Relaxed crystal structures

BaEuFe2O5 (P4/mmm), relaxed in r2SCAN:
{"group": "P4/mmm", "cell": {"a": 3.936, "c": 7.576}, "sites": [["Ba", "1a", 0, 0, 0], ["Eu", "1b", 0, 0, 0.5], ["Fe", "2h", 0.5, 0.5, 0.2571], ["O", "1c", 0.5, 0.5, 0], ["O", "4i", 0, 0.5, 0.2969]]}

BaLaFe2O5 (P4/mmm), relaxed in r2SCAN:
{"group": "P4/mmm", "cell": {"a": 3.971, "c": 7.656}, "sites": [["Ba", "1a", 0, 0, 0], ["La", "1b", 0, 0, 0.5], ["Fe", "2h", 0.5, 0.5, 0.2591], ["O", "1c", 0.5, 0.5, 0], ["O", "4i", 0, 0.5, 0.2944]]}

RaLaFe2O5 (P4/mmm), relaxed in r2SCAN:
{"group": "P4/mmm", "cell": {"a": 4, "c": 7.719}, "sites": [["Ra", "1a", 0, 0, 0], ["La", "1b", 0, 0, 0.5], ["Fe", "2h", 0.5, 0.5, 0.2609], ["O", "1c", 0.5, 0.5, 0], ["O", "4i", 0, 0.5, 0.2979]]}

RaNdFe2O5 (P4/mmm), relaxed in r2SCAN:
{"group": "P4/mmm", "cell": {"a": 3.981, "c": 7.648}, "sites": [["Ra", "1a", 0, 0, 0], ["Nd", "1b", 0, 0, 0.5], ["Fe", "2h", 0.5, 0.5, 0.2654], ["O", "1c", 0.5, 0.5, 0], ["O", "4i", 0, 0.5, 0.303]]}

BaAcFe2O5 (P4/mmm), relaxed in r2SCAN:
{"group": "P4/mmm", "cell": {"a": 4.002, "c": 7.818}, "sites": [["Ba", "1a", 0, 0, 0], ["Ac", "1b", 0, 0, 0.5], ["Fe", "2h", 0.5, 0.5, 0.2511], ["O", "1c", 0.5, 0.5, 0], ["O", "4i", 0, 0.5, 0.2859]]}

RaLaFe2O5 (Pmma), relaxed in r2SCAN:
{"group": "Pmma", "cell": {"a": 7.987, "b": 3.992, "c": 7.82}, "sites": [["Ra", "2a", 0, 0, 0], ["La", "2c", 0, 0, 0.5], ["Fe", "2f", 0.25, 0.5, 0.2557], ["Fe", "2f", 0.75, 0.5, 0.2705], ["O", "2f", 0.25, 0.5, 0.0111], ["O", "2e", 0.75, 0, 0.2989], ["O", "2e", 0.25, 0, 0.3017], ["O", "4j", 0.0014, 0.5, 0.3005]]}

RaLaFe2O5 (P4/mmm), relaxed in r2SCAN+U:
{"group": "P4/mmm", "cell": {"a": 4.02, "c": 7.799}, "sites": [["Ra", "1a", 0, 0, 0], ["La", "1b", 0, 0, 0.5], ["Fe", "2h", 0.5, 0.5, 0.2594], ["O", "1c", 0.5, 0.5, 0], ["O", "4i", 0, 0.5, 0.3016]]}

RaLaFe2O5 (Pmma), relaxed in r2SCAN+U:
{"group": "Pmma", "cell": {"a": 8.298, "b": 3.939, "c": 7.791}, "sites": [["Ra", "2a", 0, 0, 0], ["La", "2c", 0, 0, 0.5], ["Fe", "2f", 0.25, 0.5, 0.2481], ["Fe", "2f", 0.75, 0.5, 0.2601], ["O", "2f", 0.25, 0.5, 0.0062], ["O", "2e", 0.75, 0, 0.3084], ["O", "2e", 0.25, 0, 0.3052], ["O", "4j", 0.0153, 0.5, 0.3018]]}

BaLaFe2O5 (P4/mmm), relaxed in r2SCAN:
{"group": "P4/mmm", "cell": {"a": 5.671, "c": 7.604}, "sites": [["Ba", "2f", 0, 0.5, 0], ["La", "2e", 0, 0.5, 0.5], ["Fe", "2g", 0, 0, 0.2534], ["Fe", "2h", 0.5, 0.5, 0.2653], ["O", "1a", 0, 0, 0], ["O", "1b", 0, 0, 0.5], ["O", "8r", 0.2599, 0.2599, 0.2752]]}

RaAcFe2O5 (P4/mmm), relaxed in r2SCAN:
{"group": "P4/mmm", "cell": {"a": 4.032, "c": 7.875}, "sites": [["Ra", "1a", 0, 0, 0], ["Ac", "1b", 0, 0, 0.5], ["Fe", "2h", 0.5, 0.5, 0.2528], ["O", "1c", 0.5, 0.5, 0], ["O", "4i", 0, 0.5, 0.2895]]}

RaLaFe2O5 (P4/mmm), relaxed in HSE06:
{"group": "P4/mmm", "cell": {"a": 4, "c": 7.703}, "sites": [["Ra", "1a", 0, 0, 0], ["La", "1b", 0, 0, 0.5], ["Fe", "2h", 0.5, 0.5, 0.2613], ["O", "1c", 0.5, 0.5, 0], ["O", "4i", 0, 0.5, 0.299]]}

RaLaFe2O5 (Pmm2), relaxed in r2SCAN:
{"group": "Pmm2", "cell": {"a": 5.703, "b": 7.698, "c": 5.71}, "sites": [["Ra", "1c", 0.5, 0, 0], ["Ra", "1a", 0, 0, 0.4925], ["La", "1d", 0.5, 0.5, -0.0003], ["La", "1b", 0, 0.5, 0.4786], ["Fe", "2g", 0, 0.257, -0.0113], ["Fe", "2h", 0.5, 0.2725, 0.5004], ["O", "1a", 0, 0, 0.9938], ["O", "1b", 0, 0.5, 0.0256], ["O", "4i", 0.2618, 0.2759, 0.2608], ["O", "4i", 0.2591, 0.2851, 0.7406]]}

RaLaFe2O5 (Pbam), relaxed in r2SCAN:
{"group": "Pbam", "cell": {"a": 5.776, "b": 11.426, "c": 7.593}, "sites": [["Ra", "4g", 0.2754, 0.3689, 0], ["La", "4h", 0.2674, 0.3715, 0.5], ["Fe", "8i", 0.25, 0.1261, 0.2579], ["O", "4g", 0.2927, 0.1126, 0], ["O", "4h", 0.3309, 0.0834, 0.5], ["O", "8i", 0.5191, 0.2462, 0.2865], ["O", "4e", 0, 0, 0.2733]]}
